Relaxed structures: KTaO3/La0.5Bi0.5Ga0.75Sc0.25O3 on AgNbO3(001)

Each layer is strained to the substrate's lattice, and an alloy is one ordered cell. In a superlattice, the layers' middles were held while the interfaces relaxed.

A superlattice of the two layers (Bi6Ga10K11La7O72Sc3Ta11), relaxed in r2SCAN:
120
Lattice="5.555 0 0 0 5.555 0 -0.0416 -0.1615 47.6364" pbc="T T T"
O 4.177 1.373 0.005
O 4.21 4.177 0.018
Ta 0.002 0.05 0.114
Ga 2.792 2.812 0.081
O 0.099 0.02 2.012
K 2.803 0.007 2.005
K 0.004 2.803 1.981
O 2.723 2.78 2.033
O 1.395 1.389 4.05
O 4.185 1.392 3.996
Ta 2.781 2.785 3.957
O 1.393 4.179 4.044
O 4.184 4.181 3.991
Ta 0.015 0.01 4.078
K 2.784 0.004 6.023
O 5.547 0.003 6.03
K 0.003 2.782 6.022
O 2.794 2.782 6.032
Ta 0 0 8.026
O 1.387 1.39 8.025
O 4.165 1.387 8.027
Ta 2.777 2.777 8.026
O 1.39 4.168 8.025
O 4.168 4.165 8.027
O 0.001 0 10.033
K 2.777 0 10.033
K 0 2.777 10.033
O 2.777 2.778 10.033
Ta 0 0 12.039
O 1.387 1.39 12.04
O 4.165 1.387 12.039
Ta 2.777 2.777 12.039
O 1.39 4.168 12.04
O 4.168 4.165 12.039
O -0.001 0 14.046
K 2.778 0 14.046
K 0 2.778 14.046
O 2.778 2.777 14.046
Ta 0 -0.01 16.045
O 1.387 1.378 16.04
Ta 2.771 2.769 16.047
O 1.381 4.154 16.037
O 4.164 1.382 16.071
O 4.161 4.159 16.063
K 2.772 -0.02 18.034
K -0.009 2.752 18.043
O 0.039 -0.022 18.058
O 2.723 2.775 18.057
O 4.06 1.267 20.016
O 4.239 4.072 20.006
Ta -0.017 -0.025 20.071
O 1.324 1.43 20.14
Ta 2.781 2.75 20.075
O 1.515 4.279 20.21
O 5.355 -0.008 22.012
O 2.904 2.736 22.011
K 0.008 2.741 22.221
La 2.785 -0.05 22.304
O 1.539 1.226 23.882
O 1.439 4.191 23.88
Ga 0.024 -0.068 24.029
Ga 2.769 2.744 24.032
O 4.052 4.274 24.163
O 4.199 1.386 24.276
La 2.783 5.452 25.911
O 0.318 0.18 26.022
Bi 0.08 2.424 26.031
O 2.384 2.747 25.962
O 3.896 1.03 27.729
O 4.496 3.879 27.709
Ga 5.522 -0.047 27.986
Sc 2.793 2.777 27.964
O 1.023 1.626 28.223
O 1.632 4.479 28.215
La 2.701 0.149 29.953
O 3.221 2.664 30.014
Bi 5.515 3.005 29.961
O 5.131 5.336 29.973
O 1.14 1.551 31.56
O 1.59 4.324 31.597
Ga -0.016 -0.062 31.904
Ga 2.762 2.715 31.904
O 3.933 1.107 32.212
O 4.383 3.879 32.249
O 0.405 0.107 33.839
Bi -0.024 2.443 33.824
O 2.289 2.765 33.798
La 2.816 5.293 33.851
O 4.427 3.878 35.485
O 3.924 1.004 35.563
Ga -0.022 -0.087 35.837
Sc 2.755 2.691 35.837
O 1.586 4.377 36.112
O 1.084 1.504 36.19
La 2.695 0.088 37.823
O 5.106 5.274 37.835
O 3.222 2.616 37.877
Bi -0.021 2.938 37.85
O 1.108 1.509 39.455
O 1.565 4.272 39.465
Ga 5.505 -0.122 39.752
Ga 2.767 2.67 39.76
O 3.901 1.047 40.055
O 4.348 3.844 40.111
O 2.299 2.706 41.648
O 0.351 0.049 41.689
Bi 0.028 2.355 41.673
La 2.803 5.237 41.714
O 3.862 0.888 43.484
O 4.501 3.743 43.483
Ga -0.006 -0.134 43.669
Sc 2.702 2.609 43.696
O 0.992 1.518 43.922
O 1.651 4.386 43.894
Bi 5.346 2.912 45.592
O 5.252 5.227 45.632
La 2.733 -0.068 45.741
O 3.1 2.632 45.695
O 1.382 1.219 47.394
O 1.402 4.058 47.406
